Relaxed point defects in Te2MoS4Al2Mg (R3m)

Each is one defect in a periodic cell, named by the atoms that it adds and removes. Nearby atoms may have rearranged, and its site needn't be the most stable one. Unless it was free, the lattice is the bulk crystal's, which may come from another functional.

Al in place of one S atom (Al15Mg7Mo7S27Te14, charge -1, atomic moments summing to 1 μB), loosely relaxed in r2SCAN+rVV10:
70
Lattice="-7.2721 -6.2978 0 1.818 -9.4467 0 -3.636 -2.0993 19.4599" pbc="T T T"
Mo -5.38 -13.709 1.613
Mo -3.533 -10.568 1.63
Mo 0.093 -10.562 1.588
Mo -5.389 -7.414 1.595
Mo -1.746 -7.406 1.607
Mo -3.559 -4.266 1.617
Mo 0.089 -4.263 1.598
Te -3.569 -12.67 3.383
Te -5.371 -9.506 3.369
Te -1.717 -9.507 3.38
Te -7.199 -6.362 3.365
Te -3.565 -6.367 3.373
Te 0.078 -6.368 3.377
Te -1.732 -3.199 3.361
S -5.479 -13.609 7.011
S -7.295 -10.461 7.013
S -3.657 -10.462 7.006
S -0.019 -10.466 7.015
S -5.469 -7.311 7.014
S -1.839 -7.312 7.016
S -3.654 -4.164 7.009
Al -7.298 -12.557 8.004
Al -3.659 -12.56 7.994
Al -5.477 -9.412 8.001
Al -1.843 -9.414 7.999
Al -7.293 -6.261 7.996
Al -3.657 -6.259 8.007
Al -1.843 -3.115 8.007
S -3.653 -12.577 10.139
S -5.495 -9.429 10.144
S -1.854 -9.415 10.144
S -7.302 -6.277 10.142
S -7.304 -12.569 10.152
S -3.664 -6.261 10.155
S -1.856 -3.138 10.155
Mg -5.467 -13.623 11.554
Mg -7.325 -10.485 11.594
Mg -3.668 -10.483 11.554
Mg -9.132 -7.337 11.556
Mg -5.483 -7.319 11.563
Mg -1.855 -7.297 11.587
Mg -3.66 -4.177 11.618
S -7.301 -14.681 12.884
S -5.486 -11.528 12.916
S -7.302 -8.373 12.914
S -3.674 -8.376 12.906
S -1.862 -11.519 12.956
S -5.488 -5.218 12.955
S -1.853 -5.225 13.033
Al -7.347 -14.754 15.041
Al -1.994 -11.666 15.138
Al -5.497 -11.529 15.08
Al -7.32 -8.386 15.079
Al -3.713 -8.336 15.069
Al -5.474 -5.053 15.138
Al -9.162 -11.528 15.248
S -9.116 -13.736 16.034
S -5.609 -13.629 16.021
S -3.738 -10.411 16.029
S -9.16 -7.384 16.003
S -5.523 -7.275 15.998
S -7.24 -10.462 16.054
Al -3.641 -4.223 16.803
Te -7.195 -14.761 19.314
Te -8.998 -11.612 19.306
Te -5.376 -11.605 19.317
Te -10.836 -8.498 19.256
Te -7.197 -8.453 19.311
Te -3.565 -8.471 19.308
Te -5.337 -5.283 19.26

Al in place of one S atom (Al15Mg7Mo7S27Te14, charge +2, atomic moments summing to 0.3 μB), relaxed in r2SCAN+rVV10:
70
Lattice="-7.2721 -6.2978 0 1.818 -9.4467 0 -3.636 -2.0993 19.4599" pbc="T T T"
Te -3.635 -12.582 0.031
Te -5.455 -9.436 0.016
Te -1.809 -9.43 0.02
Te 1.801 -9.444 0.031
Te -3.63 -6.285 0.032
Te 0.011 -6.302 0.028
Te -1.812 -3.127 0.03
Mo -5.449 -13.643 1.786
Mo -3.634 -10.482 1.782
Mo -0.007 -10.488 1.79
Mo -5.456 -7.34 1.78
Mo -1.813 -7.344 1.784
Mo -3.631 -4.184 1.783
Mo 0.005 -4.197 1.778
Te -3.631 -12.583 3.541
Te -5.458 -9.436 3.543
Te -1.816 -9.435 3.549
Te -7.272 -6.291 3.547
Te -3.632 -6.286 3.541
Te 0.003 -6.288 3.543
Te -1.811 -3.139 3.545
S -7.275 -10.521 6.913
S -3.654 -10.515 6.927
S -1.817 -7.349 6.873
S -3.647 -4.17 6.907
S -5.434 -13.649 6.958
S -0.001 -10.481 6.961
S -5.465 -7.353 6.955
Al -1.852 -9.431 7.839
Al -3.623 -6.28 7.808
Al -1.812 -3.158 7.841
Al -7.282 -12.619 7.863
Al -3.631 -12.593 7.925
Al -5.472 -9.466 7.868
Al -7.272 -6.291 7.903
S -7.284 -12.705 10.043
S -1.959 -9.394 10.021
S -3.55 -6.232 9.988
S -1.781 -3.205 10.027
S -3.596 -12.608 10.109
S -5.47 -9.553 10.053
S -7.264 -6.299 10.112
Mg -7.452 -16.824 11.102
Mg -5.279 -7.411 11.108
Mg -7.281 -10.617 11.337
Mg -5.439 -13.574 11.43
Mg -1.849 -7.353 11.447
Mg -3.6 -4.213 11.435
Mg -3.622 -10.533 11.54
S -1.783 -5.248 12.847
S -1.697 -11.592 12.878
S -5.505 -11.513 12.875
S -3.706 -8.374 12.868
S -7.18 -14.845 12.973
S -5.554 -5.408 12.98
Al -7.285 -6.978 13.178
Al -9.079 -11.489 15.029
Al -5.463 -11.501 15.052
Al -1.813 -11.512 15.066
Al -3.64 -8.358 15.059
Al -7.275 -14.712 15.209
Al -5.447 -5.264 15.214
Al -7.277 -8.198 15.376
S -9.098 -13.582 15.988
S -5.459 -13.597 16.049
S -3.644 -10.467 15.979
S -7.276 -10.428 15.984
S -3.614 -4.159 16.008
S -5.319 -7.307 16.248
S -9.235 -7.302 16.255

Al in place of one Mo atom (Al15Mg7Mo6S28Te14, charge -1), relaxed in r2SCAN+rVV10:
70
Lattice="-7.2721 -6.2978 0 1.818 -9.4467 0 -3.636 -2.0993 19.4599" pbc="T T T"
Te -3.736 -12.541 0.079
Te -3.635 -6.413 0.09
Te -1.722 -3.086 0.085
Mo -5.672 -13.654 1.769
Mo -3.673 -10.301 1.77
Mo 0.079 -10.286 1.771
Mo -5.602 -7.511 1.772
Mo -1.688 -7.52 1.771
Al -3.64 -4.196 1.78
Mo 0.192 -4.244 1.768
Te -3.741 -12.537 3.468
Te -3.636 -6.424 3.464
Te -1.712 -3.084 3.463
Te -5.448 -9.464 3.636
Te -1.797 -9.512 3.597
Te -0.075 -6.282 3.588
Te -7.228 -6.244 3.586
S -3.639 -4.191 6.949
S -5.459 -13.639 6.964
S -7.272 -10.493 6.966
S -3.638 -10.485 6.969
S -0.004 -10.485 6.967
S -5.462 -7.341 6.965
S -1.818 -7.342 6.966
Al -7.276 -12.59 7.933
Al -3.639 -12.589 7.92
Al -5.461 -9.439 7.932
Al -1.823 -9.437 7.935
Al -7.28 -6.29 7.934
Al -3.643 -6.288 7.92
Al -1.825 -3.142 7.92
S -7.273 -12.596 10.09
S -3.638 -12.598 10.08
S -5.456 -9.445 10.089
S -1.818 -9.447 10.092
S -7.274 -6.297 10.091
S -3.638 -6.298 10.079
S -1.82 -3.148 10.079
Mg -5.455 -13.647 11.479
Mg -7.274 -10.495 11.474
Mg -3.637 -10.5 11.473
Mg -9.09 -7.349 11.479
Mg -5.454 -7.346 11.478
Mg -1.82 -7.349 11.476
Mg -3.638 -4.2 11.469
S -7.273 -14.697 12.873
S -5.453 -11.549 12.864
S -1.818 -11.549 12.865
S -7.272 -8.399 12.871
S -3.638 -8.4 12.866
S -5.452 -5.248 12.871
S -1.819 -5.249 12.86
Al -7.268 -14.705 15.031
Al -9.085 -11.557 15.017
Al -5.449 -11.561 15.021
Al -1.808 -11.555 15.022
Al -7.267 -8.407 15.029
Al -3.635 -8.403 15.023
Al -5.449 -5.257 15.03
S -9.093 -13.653 15.988
S -5.451 -13.656 15.995
S -7.268 -10.512 15.983
S -3.633 -10.506 15.985
S -9.087 -7.357 15.995
S -5.453 -7.356 15.994
S -3.628 -4.205 15.987
Te -9.047 -17.792 19.416
Te -9.084 -11.559 19.364
Te -5.434 -11.609 19.405
Te -3.711 -8.383 19.41

Mo in place of one S atom (Al14Mg7Mo8S27Te14, charge +2, atomic moments summing to 1.8 μB), loosely relaxed in r2SCAN+rVV10:
70
Lattice="-7.2721 -6.2978 0 1.818 -9.4467 0 -3.636 -2.0993 19.4599" pbc="T T T"
Te -3.632 -12.613 0.041
Te -5.451 -9.467 0.041
Te -1.814 -9.461 0.037
Te -7.271 -6.316 0.031
Te -3.635 -6.318 0.039
Te 0.005 -6.314 0.043
Te -1.815 -3.168 0.042
Mo -5.45 -13.671 1.795
Mo -3.629 -10.514 1.8
Mo 0.008 -10.514 1.793
Mo -5.457 -7.364 1.794
Mo -1.817 -7.366 1.798
Mo -3.633 -4.221 1.805
Mo 0.004 -4.218 1.805
Te -3.639 -12.615 3.556
Te -5.446 -9.458 3.56
Te -1.806 -9.464 3.558
Te -7.269 -6.316 3.565
Te -3.638 -6.323 3.559
Te 0.003 -6.322 3.56
Te -1.812 -3.156 3.561
S -7.289 -10.503 6.818
S -5.461 -13.655 6.931
S -3.542 -10.499 6.86
S -1.847 -7.374 6.925
S -3.683 -4.293 6.851
S 0.135 -10.449 7.134
S -5.58 -7.317 7.136
Al -7.285 -12.577 7.718
Al -3.642 -12.589 7.719
Al -5.388 -9.476 7.677
Al -1.908 -3.169 7.662
Al -1.749 -9.47 7.893
Al -3.682 -6.37 7.892
Mo -7.277 -7.734 9.013
Al -5.447 -14.593 9.108
S -7.13 -12.933 9.929
S -3.785 -12.907 9.93
S -5.574 -9.367 9.937
S -1.711 -3.081 9.918
S -1.874 -9.58 10.074
S -3.596 -6.285 10.076
Mg -1.846 -7.428 11.431
Mg -7.288 -10.507 11.483
Mg -3.649 -10.466 11.534
Mg -3.61 -4.224 11.472
Mg -9.103 -7.329 11.55
Mg -5.425 -7.313 11.563
Mg -5.464 -13.525 11.893
S -1.843 -11.587 12.815
S -7.277 -8.396 12.831
S -1.791 -5.292 12.794
S -7.306 -14.704 12.873
S -5.462 -11.402 12.906
S -3.635 -8.392 12.877
S -5.43 -5.242 12.877
Al -9.07 -11.572 14.983
Al -1.82 -11.581 15.005
Al -7.272 -8.42 15.019
Al -7.281 -14.721 15.064
Al -5.45 -11.536 15.104
Al -3.634 -8.417 15.055
Al -5.443 -5.28 15.069
S -5.454 -13.661 15.982
S -9.091 -13.649 15.984
S -7.292 -10.509 15.995
S -3.61 -10.517 16.004
S -9.099 -7.382 15.967
S -5.465 -7.378 15.997
S -3.612 -4.228 15.959

Mo in place of one S atom (Al14Mg7Mo8S27Te14, charge +4, atomic moments summing to 1.8 μB), loosely relaxed in r2SCAN+rVV10:
70
Lattice="-7.2721 -6.2978 0 1.818 -9.4467 0 -3.636 -2.0993 19.4599" pbc="T T T"
Te -3.657 -12.591 0.04
Te -5.469 -9.45 0.039
Te -1.836 -9.424 0.04
Te 1.797 -9.449 0.035
Te -3.644 -6.294 0.034
Te -0.025 -6.297 0.032
Te -1.83 -3.153 0.032
Mo -5.473 -13.646 1.785
Mo -3.641 -10.498 1.797
Mo -0.016 -10.506 1.781
Mo -5.47 -7.348 1.786
Mo -1.833 -7.34 1.802
Mo -3.649 -4.196 1.793
Mo -0.012 -4.202 1.79
Te -3.657 -12.604 3.546
Te -5.468 -9.443 3.543
Te -1.822 -9.447 3.54
Te -7.295 -6.296 3.543
Te -3.654 -6.298 3.545
Te -0.007 -6.298 3.546
Te -1.829 -3.146 3.542
S -7.274 -10.589 6.888
S -3.524 -10.586 6.894
S -1.729 -7.446 6.864
S -3.547 -4.177 6.904
S -5.354 -13.765 7.067
S 0.114 -10.501 7.124
S -5.414 -7.388 7.056
Al -5.4 -9.593 7.731
Al -3.5 -6.301 7.739
Al -7.22 -12.68 7.858
Al -3.547 -12.643 7.937
Al -1.79 -9.481 7.932
Al -1.745 -3.197 7.944
Al -7.18 -6.355 8.133
S -5.479 -9.807 9.905
S -3.371 -6.152 9.918
S -7.234 -12.815 10.041
S -3.556 -12.675 10.119
S -1.9 -9.466 10.132
S -1.736 -3.117 10.146
S -7.135 -6.397 10.418
Mg -5.054 -7.618 10.492
Mg -7.346 -10.736 11.303
Mg -1.811 -7.376 11.425
Mg -7.404 -16.807 11.463
Mg -5.42 -13.518 11.521
Mg -3.663 -10.593 11.478
Mg -3.559 -4.168 11.48
S -4.142 -8.192 12.822
S -5.582 -11.386 12.874
S -1.851 -5.335 12.88
S -6.94 -14.926 13.029
S -1.818 -11.502 13
Mo -6.323 -7.003 12.989
S -5.443 -4.848 13.131
Al -7.661 -8.289 14.796
Al -3.751 -8.32 15.02
Al -9.22 -11.48 15.064
Al -5.635 -11.415 15.058
Al -7.321 -14.665 15.191
Al -1.943 -11.44 15.189
Al -5.564 -4.975 15.329
S -5.674 -7.22 15.618
S -7.453 -10.324 15.925
S -3.811 -10.378 16.005
S -1.942 -7.299 15.96
S -5.626 -13.449 16.162
S -9.231 -7.281 16.161
S -3.669 -4.08 16.174

Mo in place of one S atom (Al14Mg7Mo8S27Te14, charge -2), loosely relaxed in r2SCAN+rVV10:
70
Lattice="-7.2721 -6.2978 0 1.818 -9.4467 0 -3.636 -2.0993 19.4599" pbc="T T T"
Mo -5.467 -13.634 1.527
Mo -3.68 -10.413 1.5
Mo -3.596 -4.155 1.507
Mo -0.016 -10.467 1.611
Mo -5.442 -7.294 1.586
Mo -1.785 -7.317 1.577
Mo 0.009 -4.197 1.598
Te -3.62 -12.543 3.241
Te -5.452 -9.406 3.326
Te -1.879 -9.414 3.328
Te -7.274 -6.253 3.337
Te 0.031 -6.304 3.35
Te -3.604 -6.223 3.31
Te -1.825 -3.133 3.339
S -5.464 -13.638 7.027
S -7.279 -10.493 7.021
S -3.646 -10.497 7.018
S -0.005 -10.496 7.021
S -5.454 -7.344 7.023
S -1.825 -7.338 7.021
S -3.643 -4.197 7.021
Al -7.286 -12.587 8.029
Al -3.644 -12.593 8.022
Al -5.463 -9.444 8.025
Al -1.83 -9.442 8.009
Al -7.277 -6.294 8.014
Al -3.644 -6.292 8.029
Al -1.828 -3.149 8.022
S -1.823 -9.436 10.148
S -7.273 -12.608 10.171
S -3.622 -12.62 10.163
S -5.474 -9.46 10.163
S -7.269 -6.31 10.156
S -3.639 -6.298 10.172
S -1.834 -3.178 10.162
Mg -5.42 -13.671 11.618
Mg -7.318 -10.532 11.644
Mg -3.631 -10.516 11.581
Mg -9.106 -7.372 11.579
Mg -5.451 -7.34 11.625
Mg -1.828 -7.314 11.644
Mg -3.631 -4.228 11.684
S -7.27 -14.715 12.895
S -5.452 -11.563 12.919
S -7.278 -8.415 12.919
S -3.638 -8.427 12.926
S -1.816 -11.543 12.955
S -5.446 -5.266 13.03
S -1.846 -5.256 13.086
Al -7.254 -14.724 15.066
Al -5.453 -11.604 15.096
Al -7.25 -8.483 15.096
Al -3.625 -8.459 15.103
Al -3.566 -2.322 15.151
Al -9.408 -11.446 15.337
Al -5.162 -5.214 15.254
S -9.077 -13.753 16.019
S -5.457 -13.694 16.004
S -7.24 -10.562 16.031
S -3.621 -10.555 15.998
S -9.031 -7.363 16.003
S -5.455 -7.448 16.02
Mo -3.734 -4.067 17.063
Te -7.268 -14.647 19.232
Te -9.223 -11.437 19.193
Te -3.643 -8.35 19.247
Te -5.313 -5.135 19.21
Te -5.435 -11.503 19.265
Te -7.243 -8.39 19.259
Te -3.646 -2.168 19.251

Mo in place of one S atom (Al14Mg7Mo8S27Te14, charge +1, atomic moments summing to 0.9 μB), loosely relaxed in r2SCAN+rVV10:
70
Lattice="-7.2721 -6.2978 0 1.818 -9.4467 0 -3.636 -2.0993 19.4599" pbc="T T T"
Te -5.455 -9.465 0.048
Te -1.809 -9.461 0.049
Te -7.266 -6.321 0.038
Te -3.634 -6.315 0.05
Te 0.004 -6.315 0.05
Te -1.806 -3.169 0.049
Te -3.633 -12.623 0.051
Mo -5.455 -13.678 1.804
Mo -3.63 -10.517 1.809
Mo 0.013 -10.515 1.805
Mo -5.459 -7.365 1.806
Mo -1.815 -7.364 1.813
Mo -3.63 -4.221 1.812
Mo 0.003 -4.22 1.814
Te -3.644 -12.621 3.567
Te -5.45 -9.459 3.572
Te -1.797 -9.465 3.573
Te -7.268 -6.314 3.585
Te -3.645 -6.324 3.575
Te 0.015 -6.319 3.575
Te -1.815 -3.16 3.575
S -3.54 -10.521 6.869
S -1.829 -7.333 6.933
S -3.684 -4.258 6.86
S -5.484 -13.667 6.989
S -7.266 -10.434 6.953
S 0.107 -10.436 7.115
S -5.509 -7.32 7.126
Al -1.939 -3.118 7.727
Al -7.273 -12.556 7.803
Al -3.662 -12.604 7.772
Al -5.316 -9.442 7.761
Al -1.751 -9.442 7.879
Al -3.659 -6.328 7.905
Mo -7.261 -7.832 8.938
Al -5.444 -14.809 9.132
S -1.752 -3.139 9.948
S -7.148 -12.934 9.991
S -3.789 -12.918 9.965
S -5.522 -9.446 9.984
S -1.915 -9.572 10.053
S -3.557 -6.258 10.082
Mg -1.858 -7.437 11.439
Mg -9.033 -7.304 11.369
Mg -5.508 -7.283 11.372
Mg -7.296 -10.532 11.463
Mg -3.662 -10.449 11.54
Mg -3.614 -4.187 11.476
Mg -5.469 -13.514 11.863
S -1.812 -11.536 12.797
S -7.287 -8.394 12.793
S -5.445 -5.254 12.849
S -1.8 -5.29 12.808
S -7.3 -14.726 12.851
S -5.466 -11.404 12.92
S -3.693 -8.351 12.85
Al -7.281 -14.731 15.032
Al -9.072 -11.567 14.981
Al -1.818 -11.578 14.97
Al -7.273 -8.407 14.966
Al -3.637 -8.41 15.009
Al -5.452 -5.287 15.029
Al -5.449 -11.536 15.1
S -3.629 -4.225 15.943
S -9.089 -13.655 15.967
S -5.458 -13.667 15.969
S -7.292 -10.491 15.983
S -3.604 -10.508 15.988
S -9.098 -7.385 15.956
S -5.468 -7.377 15.979

Mo in place of one S atom (Al14Mg7Mo8S27Te14, charge +3, atomic moments summing to 2.5 μB), relaxed in r2SCAN+rVV10:
70
Lattice="-7.2721 -6.2978 0 1.818 -9.4467 0 -3.636 -2.0993 19.4599" pbc="T T T"
Te -3.655 -12.599 0.03
Te -5.47 -9.46 0.032
Te -1.833 -9.439 0.031
Te 1.791 -9.444 0.023
Te -3.645 -6.295 0.026
Te -0.025 -6.301 0.026
Te -1.839 -3.158 0.027
Mo -5.475 -13.648 1.778
Mo -3.645 -10.503 1.787
Mo -0.016 -10.504 1.775
Mo -5.474 -7.351 1.775
Mo -1.836 -7.35 1.789
Mo -3.654 -4.203 1.785
Mo -0.019 -4.205 1.786
Te -3.659 -12.608 3.54
Te -1.824 -9.45 3.541
Te -5.467 -9.447 3.538
Te -7.297 -6.299 3.535
Te -3.654 -6.303 3.539
Te -0.011 -6.305 3.542
Te -1.836 -3.147 3.539
S -7.263 -10.568 6.912
S -3.527 -10.553 6.905
S -1.715 -7.417 6.899
S -3.555 -4.162 6.906
S -5.416 -7.366 7.037
S -5.37 -13.731 7.086
S 0.1 -10.488 7.101
Al -5.397 -9.557 7.765
Al -3.508 -6.285 7.756
Al -7.221 -12.644 7.932
Al -3.549 -12.616 7.948
Al -1.748 -3.179 7.947
Al -1.786 -9.462 7.958
Al -7.192 -6.342 8.112
S -5.455 -9.735 9.931
S -3.375 -6.123 9.923
S -7.227 -12.707 10.109
S -3.536 -12.61 10.119
S -1.861 -9.427 10.146
S -1.72 -3.11 10.137
S -7.17 -6.353 10.369
Mg -5.078 -7.541 10.572
Mg -7.29 -10.585 11.431
Mg -5.378 -13.503 11.529
Mg -3.651 -10.521 11.533
Mg -9.203 -7.377 11.482
Mg -1.816 -7.334 11.464
Mg -3.537 -4.133 11.494
S -4.056 -8.211 12.782
S -5.538 -11.426 12.913
S -1.803 -5.279 12.903
S -6.9 -14.937 13.035
S -1.817 -11.479 12.998
Mo -6.471 -7.008 12.982
S -5.347 -4.892 13.035
Al -7.747 -8.481 14.636
Al -3.808 -8.344 14.98
Al -9.219 -11.535 15.089
Al -5.645 -11.464 15.09
Al -7.315 -14.744 15.198
Al -1.961 -11.473 15.184
Al -5.564 -5.036 15.212
S -5.745 -7.271 15.558
S -1.962 -7.37 15.934
S -7.462 -10.399 15.981
S -3.82 -10.4 16.007
S -5.6 -13.522 16.14
S -9.22 -7.372 16.13
S -3.704 -4.134 16.147

Mo in place of one S atom (Al14Mg7Mo8S27Te14, charge -1, atomic moments summing to 0.8 μB), loosely relaxed in r2SCAN+rVV10:
70
Lattice="-7.2721 -6.2978 0 1.818 -9.4467 0 -3.636 -2.0993 19.4599" pbc="T T T"
Mo -5.46 -13.64 1.585
Mo -3.66 -10.479 1.58
Mo -0.014 -10.491 1.616
Mo -5.467 -7.335 1.611
Mo -1.821 -7.335 1.615
Mo -3.64 -4.179 1.581
Mo -0.02 -4.179 1.613
Te -3.636 -12.573 3.339
Te -5.464 -9.437 3.366
Te -1.851 -9.443 3.37
Te -7.282 -6.277 3.366
Te -3.647 -6.267 3.368
Te 0.007 -6.287 3.371
Te -1.842 -3.143 3.374
S -5.458 -13.645 7.007
S -7.276 -10.496 7.004
S -3.642 -10.5 7.004
S -0.001 -10.497 7.006
S -1.823 -7.35 7.006
S -5.457 -7.35 7.004
S -3.641 -4.199 7.001
Al -7.28 -12.594 8
Al -3.641 -12.597 8.002
Al -1.826 -9.45 7.999
Al -5.461 -9.448 8.005
Al -7.275 -6.297 8.001
Al -3.644 -6.296 7.999
Al -1.826 -3.15 8
S -7.26 -12.606 10.141
S -3.621 -12.612 10.144
S -5.449 -9.452 10.145
S -1.816 -9.453 10.141
S -7.272 -6.309 10.144
S -3.633 -6.291 10.142
S -1.825 -3.166 10.141
Mg -5.422 -13.664 11.588
Mg -7.28 -10.508 11.578
Mg -3.619 -10.521 11.583
Mg -9.101 -7.375 11.58
Mg -5.444 -7.332 11.587
Mg -1.818 -7.338 11.573
Mg -3.632 -4.208 11.626
S -7.267 -14.706 12.897
S -5.453 -11.555 12.921
S -7.26 -8.403 12.919
S -3.63 -8.411 12.914
S -1.811 -11.559 12.985
S -5.439 -5.251 12.999
S -1.808 -5.26 12.974
Al -7.266 -14.711 15.066
Al -5.452 -11.556 15.095
Al -7.249 -8.391 15.091
Al -3.63 -8.414 15.086
Al -9.292 -11.44 15.167
Al -5.202 -5.095 15.2
Al -3.63 -2.376 15.182
S -9.084 -13.682 16.016
S -5.469 -13.655 16.019
S -7.259 -10.493 16.019
S -3.631 -10.502 16.016
S -9.074 -7.352 16.016
S -5.435 -7.344 16.019
Mo -3.583 -4.204 17.019
Te -7.285 -14.678 19.282
Te -9.152 -11.507 19.277
Te -5.471 -11.528 19.308
Te -7.273 -8.385 19.31
Te -3.645 -8.38 19.311
Te -5.416 -5.201 19.274
Te -3.649 -2.143 19.283

Mo in place of one Mg atom (Al14Mg6Mo8S28Te14, charge +2), relaxed in r2SCAN+rVV10:
70
Lattice="-7.2721 -6.2978 0 1.818 -9.4467 0 -3.636 -2.0993 19.4599" pbc="T T T"
Te -5.453 -15.734 0.006
Te -3.641 -12.598 0.01
Te -5.452 -9.443 0.009
Te -1.813 -9.438 0.009
Te -3.633 -6.296 0.009
Te 0.008 -6.298 0.005
Te -1.811 -3.148 0.01
Mo -5.456 -13.646 1.77
Mo -3.63 -10.498 1.767
Mo 0.003 -10.495 1.767
Mo -5.457 -7.345 1.769
Mo -1.81 -7.345 1.766
Mo -3.633 -4.198 1.768
Mo 0.005 -4.202 1.769
Te -3.64 -12.594 3.527
Te -5.452 -9.444 3.529
Te -1.813 -9.438 3.532
Te -7.273 -6.289 3.532
Te -3.632 -6.298 3.529
Te 0.005 -6.298 3.532
Te -1.813 -3.143 3.529
S -7.284 -10.485 6.947
S -5.449 -7.329 6.95
S -3.639 -4.194 6.913
S -5.456 -13.632 6.965
S -3.637 -10.503 6.954
S 0 -10.497 6.965
S -1.828 -7.342 6.961
Al -7.285 -12.582 7.907
Al -3.624 -12.602 7.887
Al -5.459 -9.435 7.884
Al -1.824 -9.444 7.909
Al -7.273 -6.288 7.908
Al -3.64 -6.272 7.888
Al -1.839 -3.155 7.886
S -7.284 -12.571 10.076
S -3.567 -12.644 10.109
S -1.824 -9.474 10.077
S -5.448 -9.437 10.05
S -7.257 -6.291 10.076
S -3.636 -6.223 10.105
S -1.89 -3.19 10.106
Mg -5.495 -13.653 11.47
Mg -7.232 -10.488 11.467
Mg -3.66 -10.465 11.475
Mg -5.472 -7.375 11.471
Mg -1.795 -7.377 11.465
Mg -9.075 -7.322 11.468
Mo -3.637 -4.199 11.47
S -1.821 -11.617 12.835
S -5.385 -5.208 12.833
S -1.886 -5.198 12.83
S -7.279 -14.704 12.886
S -5.444 -11.57 12.864
S -7.288 -8.403 12.865
S -3.631 -8.369 12.864
Al -5.441 -11.553 15.033
Al -7.269 -8.403 15.033
Al -3.631 -8.395 15.032
Al -7.265 -14.699 15.051
Al -1.815 -11.569 15.051
Al -9.101 -11.536 15.051
Al -5.431 -5.235 15.052
S -5.441 -13.651 15.993
S -9.089 -13.635 15.985
S -7.27 -10.506 15.978
S -3.624 -10.497 15.981
S -9.096 -7.36 15.986
S -5.454 -7.339 15.975
S -3.63 -4.2 16.029

Mo in place of one Mg atom (Al14Mg6Mo8S28Te14, charge +1, atomic moments summing to 2.5 μB), relaxed in r2SCAN+rVV10:
70
Lattice="-7.2721 -6.2978 0 1.818 -9.4467 0 -3.636 -2.0993 19.4599" pbc="T T T"
Te -3.638 -12.596 0.01
Te -5.45 -9.444 0.014
Te -1.805 -9.438 0.009
Te 1.815 -9.435 0.007
Te -3.635 -6.295 0.009
Te 0.011 -6.298 0.007
Te -1.814 -3.142 0.009
Mo -5.45 -13.645 1.769
Mo -3.624 -10.495 1.768
Mo 0.005 -10.495 1.768
Mo -5.459 -7.342 1.769
Mo -1.813 -7.339 1.768
Mo -3.634 -4.197 1.768
Mo -0.001 -4.199 1.769
Te -3.636 -12.592 3.527
Te -5.448 -9.446 3.525
Te -1.805 -9.438 3.53
Te -7.276 -6.286 3.531
Te -3.632 -6.294 3.526
Te 0.012 -6.298 3.529
Te -1.816 -3.14 3.528
S -7.282 -10.489 6.947
S -3.64 -10.494 6.949
S -3.642 -4.192 6.934
S -5.463 -13.638 6.961
S -0.007 -10.49 6.959
S -5.454 -7.331 6.951
S -1.823 -7.343 6.957
Al -7.284 -12.585 7.921
Al -3.639 -12.592 7.896
Al -5.463 -9.436 7.897
Al -1.828 -9.441 7.92
Al -7.28 -6.291 7.92
Al -3.639 -6.282 7.899
Al -1.832 -3.147 7.895
S -7.268 -12.579 10.082
S -3.612 -12.62 10.088
S -5.451 -9.439 10.057
S -1.831 -9.449 10.082
S -7.268 -6.307 10.082
S -3.633 -6.263 10.09
S -1.852 -3.164 10.086
Mg -5.48 -13.657 11.47
Mg -7.249 -10.483 11.468
Mg -3.657 -10.482 11.469
Mg -5.457 -7.368 11.472
Mg -1.8 -7.361 11.469
Mg -9.09 -7.328 11.467
Mo -3.637 -4.198 11.47
S -7.277 -14.702 12.881
S -5.461 -11.561 12.858
S -1.824 -11.579 12.851
S -7.278 -8.388 12.859
S -3.625 -8.394 12.859
S -5.423 -5.233 12.854
S -1.844 -5.223 12.852
Al -7.264 -14.704 15.04
Al -5.443 -11.555 15.019
Al -1.815 -11.558 15.042
Al -9.087 -11.547 15.044
Al -7.265 -8.401 15.02
Al -3.625 -8.401 15.02
Al -5.441 -5.249 15.044
S -5.445 -13.65 15.993
S -9.084 -13.645 15.991
S -7.264 -10.5 15.981
S -3.632 -10.499 15.984
S -9.09 -7.36 15.991
S -5.447 -7.352 15.982
S -3.631 -4.203 16.005

Mo in place of one Al atom (Al13Mg7Mo8S28Te14, charge +1), loosely relaxed in r2SCAN+rVV10:
70
Lattice="-7.2721 -6.2978 0 1.818 -9.4467 0 -3.636 -2.0993 19.4599" pbc="T T T"
Te -5.455 -15.74 0.031
Te -3.636 -12.598 0.035
Te -5.446 -9.444 0.036
Te -1.808 -9.443 0.034
Te -3.633 -6.301 0.038
Te 0.012 -6.3 0.038
Te -1.814 -3.145 0.034
Mo -5.446 -13.647 1.795
Mo -3.626 -10.496 1.795
Mo 0.001 -10.497 1.795
Mo -5.458 -7.346 1.799
Mo -1.814 -7.348 1.799
Mo -3.632 -4.203 1.797
Mo 0.002 -4.197 1.797
Te -3.629 -12.589 3.552
Te -5.445 -9.446 3.559
Te -1.808 -9.449 3.562
Te -7.278 -6.287 3.559
Te -3.634 -6.3 3.561
Te 0.008 -6.299 3.551
Te -1.816 -3.142 3.557
S -5.437 -13.393 6.761
S -7.295 -10.476 6.918
S -3.631 -10.463 6.944
S -1.812 -7.353 6.947
S -3.644 -4.196 6.947
S -0.006 -10.521 6.964
S -5.485 -7.364 6.979
Mo -7.301 -6.078 7.759
Al -7.308 -12.552 7.89
Al -3.597 -12.543 7.912
Al -5.478 -9.472 7.905
Al -1.813 -9.445 7.926
Al -3.649 -6.31 7.905
Al -1.823 -3.17 7.907
S -7.257 -6.38 9.874
S -7.238 -12.625 10.05
S -3.663 -12.623 10.071
S -1.783 -9.46 10.092
S -5.467 -9.428 10.071
S -3.674 -6.303 10.073
S -1.818 -3.135 10.071
Mg -1.811 -7.34 11.442
Mg -7.281 -10.508 11.452
Mg -3.638 -10.505 11.451
Mg -3.637 -4.214 11.457
Mg -5.452 -13.561 11.554
Mg -9.199 -7.425 11.594
Mg -5.346 -7.43 11.593
S -7.248 -14.714 12.816
S -7.275 -8.392 12.832
S -5.474 -5.281 12.822
S -1.818 -5.256 12.845
S -1.892 -11.609 12.9
S -5.462 -11.492 12.883
S -3.551 -8.442 12.896
Al -7.257 -14.707 14.991
Al -9.081 -11.56 15.006
Al -5.447 -11.546 15.044
Al -7.266 -8.411 15.005
Al -5.448 -5.266 14.996
Al -1.823 -11.568 15.058
Al -3.613 -8.417 15.055
S -9.06 -13.654 15.985
S -5.445 -13.663 15.967
S -7.278 -10.498 15.987
S -3.634 -10.51 16.031
S -9.081 -7.353 15.97
S -5.453 -7.359 15.972
S -3.638 -4.234 15.986
